Relaxed surfaces of CaV2O6 (Pnma)

Miller indices refer to the conventional cell with roughly a = 9.6 Å, b = 3.6 Å, c = 12.5 Å. A slab's termination, or an adsorbate's site, needn't be the most stable one. Unless it was free, the lattice is the bulk crystal's, which may come from another functional.

A (001) slab (4 Ca, 24 O and 8 V atoms), relaxed in r2SCAN:
36
Lattice="3.6058 0 0 0 9.58 0 0 0 26.4037" pbc="T T F"
O 2.704 5.582 7.686
O 0.901 7.743 7.89
V 2.704 7.142 8.247
O 2.704 9.329 8.194
O 0.901 1.773 8.32
V 0.901 0.094 8.648
Ca 2.704 3.418 8.755
O 2.704 7.018 9.857
O 0.901 4.459 10.023
O 0.901 9.398 10.28
O 2.704 2.077 10.625
V 0.901 4.833 11.64
Ca 2.704 8.434 11.693
O 0.901 6.472 11.868
O 2.704 4.485 12.123
V 2.704 2.427 12.201
O 0.901 2.915 12.458
O 2.704 0.956 13.031
O 0.901 8.624 13.373
O 2.704 6.665 13.946
V 0.901 7.153 14.202
O 0.901 5.096 14.28
O 2.704 3.108 14.536
Ca 0.901 1.146 14.711
V 2.704 4.747 14.764
O 0.901 7.503 15.778
O 2.704 0.182 16.123
O 2.704 5.121 16.381
O 0.901 2.562 16.547
Ca 0.901 6.162 17.648
V 2.704 9.486 17.756
O 2.704 7.807 18.083
O 0.901 0.251 18.21
V 0.901 2.439 18.156
O 2.704 1.837 18.514
O 0.901 3.998 18.718

A (001) slab with H added as an adsorbate (8 Ca, 1 H, 48 O and 16 V atoms, net moment 1 μB), relaxed in r2SCAN with the first 50 atoms held:
73
Lattice="7.2115 0 0 0 9.58 0 0 0 26.4037" pbc="T T F"
O 2.704 5.582 6.436
O 6.31 5.582 6.436
O 0.901 7.743 6.64
O 4.507 7.743 6.64
O 2.704 9.329 6.944
O 6.31 9.329 6.944
V 2.704 7.142 6.997
V 6.31 7.142 6.997
O 0.901 1.773 7.07
O 4.507 1.773 7.07
V 0.901 0.094 7.398
V 4.507 0.094 7.398
Ca 2.704 3.418 7.505
Ca 6.31 3.418 7.505
O 2.704 7.018 8.607
O 6.31 7.018 8.607
O 0.901 4.459 8.773
O 4.507 4.459 8.773
O 0.901 9.398 9.03
O 4.507 9.398 9.03
O 2.704 2.077 9.375
O 6.31 2.077 9.375
V 0.901 4.833 10.39
V 4.507 4.833 10.39
Ca 2.704 8.434 10.443
Ca 6.31 8.434 10.443
O 0.901 6.472 10.618
O 4.507 6.472 10.618
O 2.704 4.485 10.873
O 6.31 4.485 10.873
V 2.704 2.427 10.951
V 6.31 2.427 10.951
O 0.901 2.915 11.208
O 4.507 2.915 11.208
O 2.704 0.956 11.781
O 6.31 0.956 11.781
O 0.901 8.624 12.123
O 4.507 8.624 12.123
O 2.704 6.665 12.696
O 6.31 6.665 12.696
O 0.901 5.096 13.03
O 4.507 5.096 13.03
V 0.901 7.153 12.952
V 4.507 7.153 12.952
O 2.704 3.108 13.286
O 6.31 3.108 13.286
Ca 0.901 1.146 13.461
Ca 4.507 1.146 13.461
V 2.704 4.747 13.514
V 6.31 4.747 13.514
O 0.902 7.505 14.526
O 4.505 7.51 14.528
O 2.69 0.174 14.88
O 6.323 0.179 14.871
O 2.708 5.122 15.128
O 6.314 5.111 15.136
O 0.897 2.54 15.32
O 4.497 2.535 15.313
Ca 0.898 6.157 16.396
Ca 4.506 6.182 16.39
V 2.73 9.467 16.51
V 6.292 9.469 16.503
O 2.652 7.788 16.843
O 6.355 7.788 16.826
O 4.509 0.131 16.912
V 0.907 2.267 16.9
V 4.502 2.459 16.93
O 0.89 0.283 16.997
O 2.777 1.783 17.326
O 6.23 1.827 17.313
O 4.431 4.039 17.463
O 1.102 4.071 17.645
H 1.99 4.069 18.031
